Relaxed structures: I4/mmm SnF4(001) on I4/mmm Bi2O2Se(103)

4 cells of SnF4(001) on 2 of Bi2O2Se(103), with [100] along [010]; the film is strained by +3.9% and −4.4% in the plane and +0.7% along its normal. The learned potential PET-MAD placed the film on the substrate, for up to three pairs of terminations. DFT then relaxed up to 6 Å on each side of the interface, with the rest of the substrate held and the rest of the film rigid, and the same atoms of each slab alone.

The interface (32 Bi, 80 F, 32 O, 16 Se and 20 Sn atoms), relaxed in r2SCAN+rVV10:
180
Lattice="3.8845 0 0 0 16.8887 0 0 0 56" pbc="T T F"
O 1.914 6.685 7.096
O 3.856 15.13 7.096
Bi 1.919 4.446 7.625
Bi 3.861 12.89 7.625
Se 3.872 1.992 7.89
Bi 3.804 7.522 7.93
Se 1.93 10.436 7.89
Bi 1.862 15.966 7.93
O 3.864 5.377 8.435
O 1.922 13.822 8.435
O 1.933 4.138 9.82
O 3.875 12.583 9.82
Bi 1.938 1.848 10.224
Bi 3.88 10.293 10.224
Se 1.968 7.634 10.454
Se 0.026 16.078 10.454
Bi 3.873 4.982 10.773
Bi 1.931 13.427 10.773
O 3.877 2.798 11.242
O 1.934 11.242 11.242
O 1.942 1.405 12.605
O 0 9.85 12.605
Bi 0 7.597 13.141
Bi 1.942 16.041 13.141
Se 1.942 4.957 13.308
Se 0 13.402 13.308
Bi 0 2.318 13.476
Bi 1.942 10.763 13.476
O 0 0.065 14.011
O 1.942 8.509 14.011
O 0 7.169 15.417
O 1.942 15.614 15.417
Bi 0 4.916 15.952
Bi 1.942 13.361 15.952
Se 1.942 2.277 16.12
Se 0 10.721 16.12
Bi 1.942 8.082 16.287
Bi 0 16.527 16.287
O 1.942 5.829 16.823
O 0 14.274 16.823
O 0 4.489 18.229
O 1.942 12.933 18.229
Bi 0 2.236 18.764
Bi 1.942 10.68 18.764
Se 0 8.041 18.931
Se 1.942 16.485 18.931
Bi 1.942 5.402 19.099
Bi 0 13.846 19.099
O 1.942 3.149 19.634
O 0 11.593 19.634
O 0 1.809 21.04
O 1.942 10.253 21.04
Bi 1.942 8 21.576
Bi 0 16.444 21.576
Se 0 5.361 21.743
Se 1.942 13.805 21.743
Bi 1.942 2.721 21.91
Bi 0 11.166 21.91
O 1.942 0.469 22.446
O 0 8.913 22.446
O 2.009 7.523 23.809
O 3.815 15.972 23.808
Bi 2.08 5.352 24.34
Bi 3.741 13.797 24.335
Se 3.822 2.66 24.642
Se 2.002 11.105 24.64
Bi 1.849 0.04 24.805
Bi 0.095 8.482 24.81
O 0.111 6.191 25.242
O 1.826 14.637 25.235
O 2.113 4.938 26.639
O 3.706 13.382 26.631
Bi 2.324 2.79 27.246
Se 2.047 8.319 27.158
Bi 3.489 11.235 27.24
Se 3.772 16.763 27.162
Bi 0.18 5.868 27.464
Bi 1.754 14.313 27.456
O 0.205 3.67 28.063
O 1.727 12.118 28.059
F 2.694 1.672 29.725
F 3.055 10.11 29.72
F 2.634 5.863 29.765
F 3.126 14.309 29.769
F 0.832 1.368 31.534
F 0.801 5.606 31.53
F 2.914 7.919 31.532
F 1.035 9.811 31.53
F 2.968 12.17 31.541
F 1.068 14.042 31.534
F 2.832 16.366 31.531
Sn 2.775 1.677 31.627
F 2.779 3.727 31.551
Sn 2.975 10.122 31.622
Sn 2.744 5.893 31.683
Sn 3.008 14.338 31.685
F 2.81 1.514 33.514
F 0.909 3.546 33.542
F 0.945 7.726 33.542
F 2.932 9.952 33.506
F 0.966 11.988 33.543
F 0.927 16.182 33.541
F 2.815 5.728 33.566
F 2.926 14.166 33.567
F 0.932 1.426 35.45
Sn 0.933 3.535 35.449
F 2.875 3.541 35.449
F 0.932 5.648 35.45
Sn 0.933 7.757 35.449
F 2.875 7.763 35.449
F 0.932 9.87 35.45
Sn 0.933 11.979 35.449
F 2.875 11.985 35.449
F 0.932 14.092 35.45
Sn 0.933 16.201 35.449
F 2.875 16.207 35.449
F 0.932 3.538 37.35
F 0.932 7.76 37.35
F 0.932 11.982 37.35
F 0.932 16.204 37.35
F 2.875 1.427 37.377
F 2.875 5.649 37.377
F 2.875 9.871 37.377
F 2.875 14.094 37.377
F 0.933 1.429 39.277
Sn 2.875 1.424 39.278
F 2.874 3.537 39.278
Sn 2.875 5.646 39.278
F 0.933 5.652 39.277
F 2.874 7.759 39.278
F 0.933 9.874 39.277
Sn 2.875 9.868 39.278
F 2.874 11.981 39.278
F 0.933 14.096 39.277
Sn 2.875 14.09 39.278
F 2.874 16.203 39.278
F 2.875 1.427 41.178
F 0.932 3.538 41.206
F 2.875 5.649 41.178
F 0.932 7.76 41.206
F 2.875 9.871 41.178
F 0.932 11.982 41.206
F 2.875 14.093 41.178
F 0.932 16.205 41.206
F 0.932 1.426 43.107
Sn 0.933 3.535 43.106
F 2.875 3.541 43.106
F 0.932 5.648 43.107
Sn 0.933 7.757 43.106
F 2.875 7.763 43.106
F 0.932 9.87 43.107
Sn 0.933 11.979 43.106
F 2.875 11.985 43.106
F 0.932 14.092 43.107
Sn 0.933 16.201 43.106
F 2.875 16.207 43.106
F 0.929 3.532 44.998
F 0.929 7.754 44.998
F 0.929 11.976 44.998
F 0.929 16.199 44.998
F 2.871 1.352 45.148
F 2.871 5.574 45.148
F 2.871 9.796 45.148
F 2.871 14.018 45.148
Sn 2.873 1.28 47.038
F 0.93 1.554 47.034
Sn 2.873 5.502 47.038
F 0.93 5.776 47.034
Sn 2.873 9.724 47.038
F 0.93 9.998 47.034
Sn 2.873 13.947 47.038
F 0.93 14.22 47.034
F 2.874 3.444 47.067
F 2.874 7.666 47.067
F 2.874 11.889 47.067
F 2.874 16.111 47.067
F 2.866 1.275 48.914
F 2.866 5.497 48.914
F 2.866 9.719 48.914
F 2.866 13.941 48.914

The strained slab of I4/mmm SnF4(001) alone (80 F and 20 Sn atoms), relaxed in r2SCAN+rVV10:
100
Lattice="3.8845 0 0 0 16.8887 0 0 0 33.6" pbc="T T F"
F 2.873 1.272 7.224
F 2.882 5.493 7.237
F 2.873 9.718 7.226
F 2.879 13.949 7.231
Sn 2.875 1.267 9.096
F 0.933 1.511 9.105
F 2.88 3.428 9.067
Sn 2.88 5.493 9.108
F 0.937 5.747 9.105
F 2.88 7.652 9.063
Sn 2.877 9.712 9.097
F 0.935 9.955 9.098
F 2.88 11.872 9.065
Sn 2.879 13.934 9.102
F 0.937 14.176 9.108
F 2.879 16.096 9.065
F 2.877 1.341 10.985
F 2.881 5.559 10.995
F 2.88 9.782 10.986
F 2.879 14.004 10.991
F 0.937 3.518 11.082
F 0.938 7.743 11.083
F 0.939 11.961 11.083
F 0.938 16.189 11.082
F 0.938 1.406 12.974
Sn 0.938 3.515 12.973
F 2.88 3.521 12.973
F 0.938 5.628 12.974
Sn 0.938 7.737 12.973
F 2.88 7.743 12.973
F 0.938 9.85 12.974
Sn 0.938 11.959 12.973
F 2.88 11.965 12.973
F 0.938 14.072 12.974
Sn 0.938 16.181 12.973
F 2.88 16.187 12.973
F 2.88 1.407 14.901
F 0.938 3.518 14.873
F 2.88 5.629 14.901
F 0.938 7.74 14.873
F 2.88 9.851 14.901
F 0.938 11.962 14.873
F 2.88 14.073 14.901
F 0.938 16.184 14.873
F 0.938 1.409 16.801
Sn 2.881 1.404 16.802
F 2.88 3.517 16.802
F 0.938 5.632 16.801
Sn 2.881 5.626 16.802
F 2.88 7.739 16.802
Sn 2.881 9.848 16.802
F 0.938 9.854 16.801
F 2.88 11.961 16.802
F 0.938 14.076 16.801
Sn 2.881 14.07 16.802
F 2.88 16.183 16.802
F 2.88 1.407 18.702
F 0.938 3.518 18.73
F 2.88 5.629 18.702
F 0.938 7.74 18.73
F 2.88 9.851 18.702
F 0.938 11.962 18.73
F 2.88 14.073 18.702
F 0.938 16.184 18.73
F 0.938 1.406 20.631
Sn 0.938 3.515 20.63
F 2.88 3.521 20.629
F 0.938 5.628 20.631
Sn 0.938 7.737 20.63
F 2.88 7.743 20.629
F 0.938 9.85 20.631
Sn 0.938 11.959 20.63
F 2.88 11.965 20.629
F 0.938 14.072 20.631
Sn 0.938 16.181 20.63
F 2.88 16.187 20.629
F 0.934 3.512 22.522
F 0.934 7.734 22.522
F 0.934 11.956 22.522
F 0.934 16.178 22.522
F 2.876 1.332 22.672
F 2.876 5.554 22.672
F 2.876 9.776 22.672
F 2.876 13.998 22.672
Sn 2.878 1.26 24.562
F 0.935 1.534 24.557
F 2.88 3.424 24.591
Sn 2.878 5.482 24.562
F 0.935 5.756 24.557
F 2.88 7.646 24.591
Sn 2.878 9.704 24.562
F 0.935 9.978 24.557
F 2.88 11.868 24.591
Sn 2.878 13.927 24.562
F 0.935 14.2 24.557
F 2.88 16.091 24.591
F 2.871 1.255 26.438
F 2.871 5.477 26.438
F 2.871 9.699 26.438
F 2.871 13.921 26.438
